Relaxed structures: P-6m2 WN(0001) on P6/mmm NdGa2(0001)

9 cells of WN(0001) on 4 of NdGa2(0001), with [11-20] along [11-20]; the film is strained by −0.8% and −0.8% in the plane and +0.8% along its normal. The learned potential PET-MAD placed the film on the substrate, for up to three pairs of terminations. DFT then relaxed up to 6 Å on each side of the interface, with the rest of the substrate held and the rest of the film rigid, and the same atoms of each slab alone.

The interface (24 Ga, 36 N, 12 Nd and 36 W atoms), relaxed in r2SCAN+rVV10:
108
Lattice="8.464 0 0 -4.232 7.33 0 0 0 35.84" pbc="T T F"
Ga 2.119 1.212 6.61
Ga 6.351 1.212 6.61
Ga 0.002 2.433 6.609
Ga 4.234 2.433 6.609
Ga 0.003 4.877 6.61
Ga 4.235 4.877 6.61
Ga -2.114 6.098 6.609
Ga 2.118 6.098 6.609
Nd -2.109 3.663 8.558
Nd 2.123 3.663 8.558
Nd -4.225 7.328 8.558
Nd 0.007 7.328 8.558
Ga 2.116 1.222 10.785
Ga 6.348 1.222 10.785
Ga 0 2.443 10.785
Ga 4.232 2.443 10.785
Ga 0 4.887 10.785
Ga 4.232 4.887 10.785
Ga -2.116 6.108 10.785
Ga 2.116 6.108 10.785
Nd 4.23 0.002 12.913
Nd 2.126 3.669 12.911
Nd 6.334 3.674 12.91
Nd 4.235 7.32 12.911
Ga -0.005 2.447 14.89
Ga 4.226 2.474 14.995
Ga -2.144 6.1 14.995
Ga 2.134 6.099 14.973
Ga 2.124 1.218 15.121
Ga 6.324 1.216 15.142
Ga -0.006 4.912 15.142
Ga 4.219 4.895 15.378
Nd 4.236 -0.001 17.317
Nd -0.014 0.267 17.308
Nd -1.895 3.538 17.294
Nd 1.88 3.546 17.308
N 1.42 1.626 19.094
N 7.074 1.628 19.096
N 0.014 4.059 19.096
N 4.248 1.623 19.166
N -1.396 6.509 19.167
N 1.424 6.511 19.164
N 2.885 4.097 19.259
N 5.609 4.094 19.262
N 4.245 6.452 19.258
W 7.056 0.001 20.414
W 0.011 2.44 20.371
W 2.837 2.428 20.408
W 5.655 2.427 20.413
W -1.387 4.888 20.413
W 1.413 4.888 20.414
W -2.798 7.329 20.408
W 0.011 7.327 20.445
W 4.243 4.883 20.489
N 1.423 1.625 21.814
N 7.075 1.635 21.827
N 0.008 4.055 21.828
N 1.421 6.513 21.848
N 4.242 1.63 21.853
N 2.815 4.065 21.883
N 5.668 4.06 21.883
N -1.403 6.511 21.852
N 4.237 6.529 21.883
W 1.421 0.022 23.293
W 7.04 0.006 23.303
W 0.032 2.425 23.276
W 2.806 2.431 23.293
W 5.662 2.451 23.299
W -1.408 4.874 23.3
W 1.405 4.899 23.303
W 4.251 4.876 23.315
W 0.015 7.322 23.306
N 1.419 1.627 24.732
N 4.24 1.627 24.732
N 7.062 1.627 24.732
N 0.008 4.07 24.732
N 2.83 4.07 24.732
N 5.651 4.07 24.732
N -1.402 6.514 24.732
N 1.419 6.514 24.732
N 4.24 6.514 24.732
W 1.424 0.001 26.187
W 4.245 0.001 26.187
W 7.066 0.001 26.187
W 0.013 2.444 26.187
W 2.834 2.444 26.187
W 5.656 2.444 26.187
W -1.398 4.887 26.187
W 1.424 4.887 26.187
W 4.245 4.887 26.187
N 1.423 1.629 27.575
N 4.244 1.629 27.575
N 7.066 1.629 27.575
N 0.012 4.073 27.575
N 2.834 4.073 27.575
N 5.655 4.073 27.575
N -1.398 6.516 27.575
N 1.423 6.516 27.575
N 4.244 6.516 27.575
W 1.422 0.002 29.008
W 4.243 0.002 29.008
W 7.065 0.002 29.008
W 0.011 2.446 29.008
W 2.833 2.446 29.008
W 5.654 2.446 29.008
W -1.399 4.889 29.008
W 1.422 4.889 29.008
W 4.243 4.889 29.008

The strained slab of P-6m2 WN(0001) alone (36 N and 36 W atoms), relaxed in r2SCAN+rVV10:
72
Lattice="8.464 0 0 -4.232 7.33 0 0 0 23.04" pbc="T T F"
N 1.427 1.619 6.641
N 4.248 1.619 6.641
N 7.07 1.619 6.641
N 0.016 4.062 6.641
N 2.838 4.062 6.641
N 5.659 4.062 6.641
N -1.394 6.506 6.641
N 1.427 6.506 6.641
N 4.249 6.506 6.641
W 0.02 2.43 7.777
W 2.842 2.43 7.777
W 5.663 2.43 7.778
W -1.39 4.874 7.777
W 1.431 4.874 7.778
W 4.252 4.874 7.777
W -2.801 7.317 7.777
W 0.02 7.317 7.777
W 2.842 7.317 7.777
N 1.422 1.62 9.303
N 4.243 1.621 9.303
N 7.065 1.621 9.303
N 0.011 4.064 9.303
N 2.833 4.064 9.303
N 5.654 4.064 9.303
N -1.399 6.507 9.303
N 1.422 6.507 9.303
N 4.244 6.507 9.303
W 0.01 2.435 10.688
W 2.832 2.435 10.688
W 5.653 2.436 10.688
W -1.4 4.879 10.688
W 1.421 4.879 10.688
W 4.242 4.879 10.688
W -2.811 7.322 10.688
W 0.01 7.322 10.688
W 2.832 7.322 10.688
N 1.415 1.624 12.127
N 4.237 1.624 12.127
N 7.058 1.624 12.127
N 0.005 4.068 12.127
N 2.826 4.068 12.127
N 5.647 4.068 12.127
N -1.406 6.511 12.127
N 1.415 6.511 12.127
N 4.237 6.511 12.127
W 0.01 2.441 13.582
W 2.831 2.441 13.582
W 5.652 2.441 13.582
W -1.401 4.885 13.582
W 1.42 4.885 13.582
W 4.242 4.885 13.582
W -2.812 7.328 13.582
W 0.01 7.328 13.582
W 2.831 7.328 13.582
N 1.42 1.627 14.97
N 4.241 1.627 14.97
N 7.062 1.627 14.97
N 0.009 4.07 14.97
N 2.83 4.07 14.97
N 5.652 4.07 14.97
N -1.402 6.514 14.97
N 1.42 6.514 14.97
N 4.241 6.514 14.97
W 1.418 0 16.402
W 4.24 0 16.402
W 7.061 0 16.402
W 0.008 2.443 16.402
W 2.829 2.443 16.402
W 5.65 2.443 16.402
W -1.403 4.887 16.402
W 1.418 4.887 16.402
W 4.24 4.887 16.402

The interface (24 Ga, 36 N, 12 Nd and 36 W atoms), relaxed in r2SCAN+rVV10:
108
Lattice="8.464 0 0 -4.232 7.33 0 0 0 38.4" pbc="T T F"
Nd 0.002 0.001 7.682
Nd 4.234 0.001 7.682
Nd -2.114 3.666 7.682
Nd 2.118 3.666 7.682
Ga 2.119 1.219 9.636
Ga 6.351 1.219 9.636
Ga 0.004 4.884 9.636
Ga 4.235 4.884 9.636
Ga 0.004 2.44 9.661
Ga 4.236 2.44 9.661
Ga -2.112 6.105 9.661
Ga 2.12 6.105 9.661
Nd 0.009 0 11.984
Nd 4.24 0 11.984
Nd -2.107 3.665 11.984
Nd 2.124 3.665 11.984
Ga 2.116 1.222 14.201
Ga 6.348 1.222 14.201
Ga 0 2.443 14.201
Ga 4.232 2.443 14.201
Ga 0 4.887 14.201
Ga 4.232 4.887 14.201
Ga -2.116 6.108 14.201
Ga 2.116 6.108 14.201
Nd -2.113 3.703 16.352
Nd 2.13 3.659 16.399
Nd -4.201 7.314 16.353
Nd -0.03 7.311 16.353
Ga -0.073 2.389 18.296
Ga 4.32 2.396 18.283
Ga 2.13 6.203 18.295
Ga 6.354 1.222 18.362
Ga 2.135 1.359 18.539
Ga 4.126 4.807 18.541
Ga 0.129 4.816 18.556
Ga -2.119 6.115 18.656
W 4.955 0.436 20.669
W 7.708 0.444 20.66
W 6.338 2.832 20.669
W 0.727 2.89 20.735
W 3.501 2.872 20.73
W 2.098 5.266 20.735
W 2.104 0.37 20.862
W -0.755 5.33 20.869
W 4.969 5.334 20.862
N -0.736 2.045 22.159
N 4.944 2.04 22.157
N 2.108 2.062 22.246
N 3.507 4.485 22.246
N 2.1 6.957 22.159
N -2.136 4.474 22.287
N 0.69 4.496 22.254
N -3.567 6.954 22.286
N -0.703 6.955 22.288
W 4.956 0.427 23.636
W 7.717 0.44 23.631
W 3.55 2.846 23.638
W 6.348 2.836 23.635
W 0.688 2.857 23.644
W 2.109 5.317 23.644
W 2.102 0.429 23.68
W -0.711 5.305 23.679
W 4.918 5.307 23.68
N -0.694 2.042 25.124
N 2.124 2.049 25.103
N 4.951 2.036 25.119
N -2.11 4.481 25.111
N 0.712 4.484 25.097
N 3.527 4.478 25.102
N -3.525 6.93 25.107
N -0.697 6.929 25.111
N 2.123 6.922 25.124
W 2.143 0.399 26.545
W 4.965 0.399 26.545
W 7.786 0.399 26.545
W 0.733 2.842 26.545
W 3.554 2.842 26.545
W 6.375 2.842 26.545
W -0.678 5.286 26.545
W 2.143 5.286 26.545
W 4.965 5.286 26.545
N -0.677 2.028 27.926
N 2.144 2.028 27.926
N 4.966 2.028 27.926
N -2.087 4.471 27.926
N 0.734 4.471 27.926
N 3.555 4.471 27.926
N -3.498 6.915 27.926
N -0.677 6.915 27.926
N 2.144 6.915 27.926
W 2.147 0.401 29.459
W 4.968 0.401 29.459
W 7.79 0.401 29.459
W 0.736 2.845 29.459
W 3.558 2.845 29.459
W 6.379 2.845 29.459
W -0.674 5.288 29.459
W 2.147 5.288 29.459
W 4.968 5.288 29.459
N -0.673 2.031 30.598
N 2.148 2.031 30.598
N 4.97 2.031 30.598
N -2.084 4.475 30.598
N 0.738 4.475 30.598
N 3.559 4.475 30.598
N -3.494 6.918 30.598
N -0.673 6.918 30.598
N 2.148 6.918 30.598

The strained slab of P-6m2 WN(0001) alone (36 N and 36 W atoms), relaxed in r2SCAN+rVV10:
72
Lattice="8.464 0 0 -4.232 7.33 0 0 0 23.04" pbc="T T F"
W 2.077 0.436 6.593
W 4.898 0.436 6.593
W 7.72 0.436 6.593
W 0.666 2.879 6.593
W 3.487 2.879 6.593
W 6.309 2.879 6.593
W -0.745 5.322 6.593
W 2.077 5.322 6.593
W 4.898 5.322 6.593
N -0.744 2.064 8.039
N 2.078 2.064 8.039
N 4.899 2.064 8.039
N -2.154 4.508 8.039
N 0.667 4.508 8.039
N 3.488 4.508 8.039
N -3.565 6.951 8.039
N -0.744 6.951 8.039
N 2.078 6.951 8.039
W 2.083 0.432 9.45
W 4.905 0.432 9.45
W 7.726 0.432 9.45
W 0.673 2.875 9.45
W 3.494 2.875 9.45
W 6.315 2.875 9.45
W -0.738 5.319 9.45
W 2.083 5.319 9.45
W 4.905 5.319 9.45
N -0.72 2.05 10.918
N 2.101 2.05 10.918
N 4.923 2.05 10.918
N -2.131 4.494 10.918
N 0.691 4.494 10.918
N 3.512 4.494 10.918
N -3.541 6.937 10.918
N -0.72 6.937 10.918
N 2.101 6.937 10.918
W 2.112 0.415 12.35
W 4.934 0.415 12.35
W 7.755 0.415 12.35
W 0.701 2.858 12.35
W 3.523 2.858 12.35
W 6.344 2.858 12.35
W -0.709 5.301 12.35
W 2.112 5.301 12.35
W 4.934 5.301 12.35
N -0.708 2.044 13.731
N 2.113 2.044 13.731
N 4.935 2.044 13.731
N -2.119 4.487 13.731
N 0.703 4.487 13.731
N 3.524 4.487 13.731
N -3.529 6.931 13.731
N -0.708 6.931 13.731
N 2.113 6.931 13.731
W 2.116 0.417 15.264
W 4.937 0.417 15.264
W 7.758 0.417 15.264
W 0.705 2.86 15.264
W 3.526 2.86 15.264
W 6.348 2.86 15.264
W -0.705 5.304 15.264
W 2.116 5.304 15.264
W 4.937 5.304 15.264
N -0.704 2.047 16.403
N 2.117 2.047 16.403
N 4.938 2.047 16.403
N -2.115 4.491 16.403
N 0.706 4.491 16.403
N 3.528 4.491 16.403
N -3.526 6.934 16.403
N -0.704 6.934 16.403
N 2.117 6.934 16.403

The interface (24 Ga, 36 N, 12 Nd and 36 W atoms), relaxed in r2SCAN+rVV10:
108
Lattice="8.464 0 0 -4.232 7.33 0 0 0 38.4" pbc="T T F"
Ga 2.119 1.212 7.49
Ga 6.351 1.212 7.49
Ga 0.002 2.433 7.489
Ga 4.234 2.433 7.489
Ga 0.003 4.877 7.49
Ga 4.235 4.877 7.49
Ga -2.114 6.098 7.489
Ga 2.118 6.098 7.489
Nd -2.109 3.663 9.438
Nd 2.123 3.663 9.438
Nd -4.225 7.328 9.438
Nd 0.007 7.328 9.438
Ga 2.116 1.222 11.665
Ga 6.348 1.222 11.665
Ga 0 2.443 11.665
Ga 4.232 2.443 11.665
Ga 0 4.887 11.665
Ga 4.232 4.887 11.665
Ga -2.116 6.108 11.665
Ga 2.116 6.108 11.665
Nd 0.001 -0.001 13.787
Nd -2.11 3.665 13.786
Nd 2.12 3.663 13.788
Nd 0.002 7.325 13.786
Ga 2.123 1.232 15.94
Ga 6.355 1.218 15.869
Ga 0.015 4.878 15.936
Ga 4.228 4.877 15.94
Ga -2.109 6.105 15.908
Ga -0.01 2.427 16.023
Ga 4.256 2.43 16.001
Ga 2.125 6.126 16.024
Nd -2.111 3.745 18.146
Nd 2.114 3.667 18.12
Nd -4.127 7.271 18.13
Nd -0.068 7.286 18.146
W 2.1 0.461 20.81
W -0.68 5.285 20.823
W 4.888 5.29 20.81
W 0.657 2.843 20.887
W 3.528 2.856 20.902
W 2.103 5.349 20.887
W 4.936 0.446 21.01
W 7.712 0.441 20.978
W 6.32 2.842 21.012
N -2.141 4.537 22.318
N -3.524 6.928 22.325
N -0.761 6.926 22.318
N -0.687 2.06 22.439
N 2.086 2.051 22.363
N 4.869 2.081 22.43
N 0.677 4.502 22.372
N 3.505 4.508 22.363
N 2.109 6.905 22.438
W 2.108 0.418 23.759
W 4.908 0.411 23.771
W 7.77 0.407 23.784
W 0.701 2.866 23.779
W 3.492 2.877 23.79
W 6.336 2.884 23.77
W -0.732 5.316 23.761
W 2.106 5.3 23.778
W 4.929 5.305 23.759
N -0.715 2.045 25.224
N 2.104 2.039 25.23
N 4.929 2.048 25.219
N -2.122 4.487 25.227
N 0.689 4.495 25.218
N 3.523 4.498 25.23
N -3.528 6.93 25.229
N -0.71 6.933 25.227
N 2.109 6.936 25.224
W 2.12 0.41 26.667
W 4.942 0.41 26.667
W 7.763 0.41 26.667
W 0.71 2.854 26.667
W 3.531 2.854 26.667
W 6.352 2.854 26.667
W -0.701 5.297 26.667
W 2.12 5.297 26.667
W 4.942 5.297 26.667
N -0.7 2.04 28.048
N 2.122 2.04 28.048
N 4.943 2.04 28.048
N -2.11 4.483 28.048
N 0.711 4.483 28.048
N 3.532 4.483 28.048
N -3.521 6.926 28.048
N -0.7 6.926 28.048
N 2.122 6.926 28.048
W 2.124 0.413 29.581
W 4.946 0.413 29.581
W 7.767 0.413 29.581
W 0.714 2.856 29.581
W 3.535 2.856 29.581
W 6.356 2.856 29.581
W -0.697 5.299 29.581
W 2.124 5.299 29.581
W 4.946 5.299 29.581
N -0.696 2.043 30.72
N 2.125 2.043 30.72
N 4.947 2.043 30.72
N -2.107 4.486 30.72
N 0.715 4.486 30.72
N 3.536 4.486 30.72
N -3.517 6.93 30.72
N -0.696 6.93 30.72
N 2.125 6.93 30.72
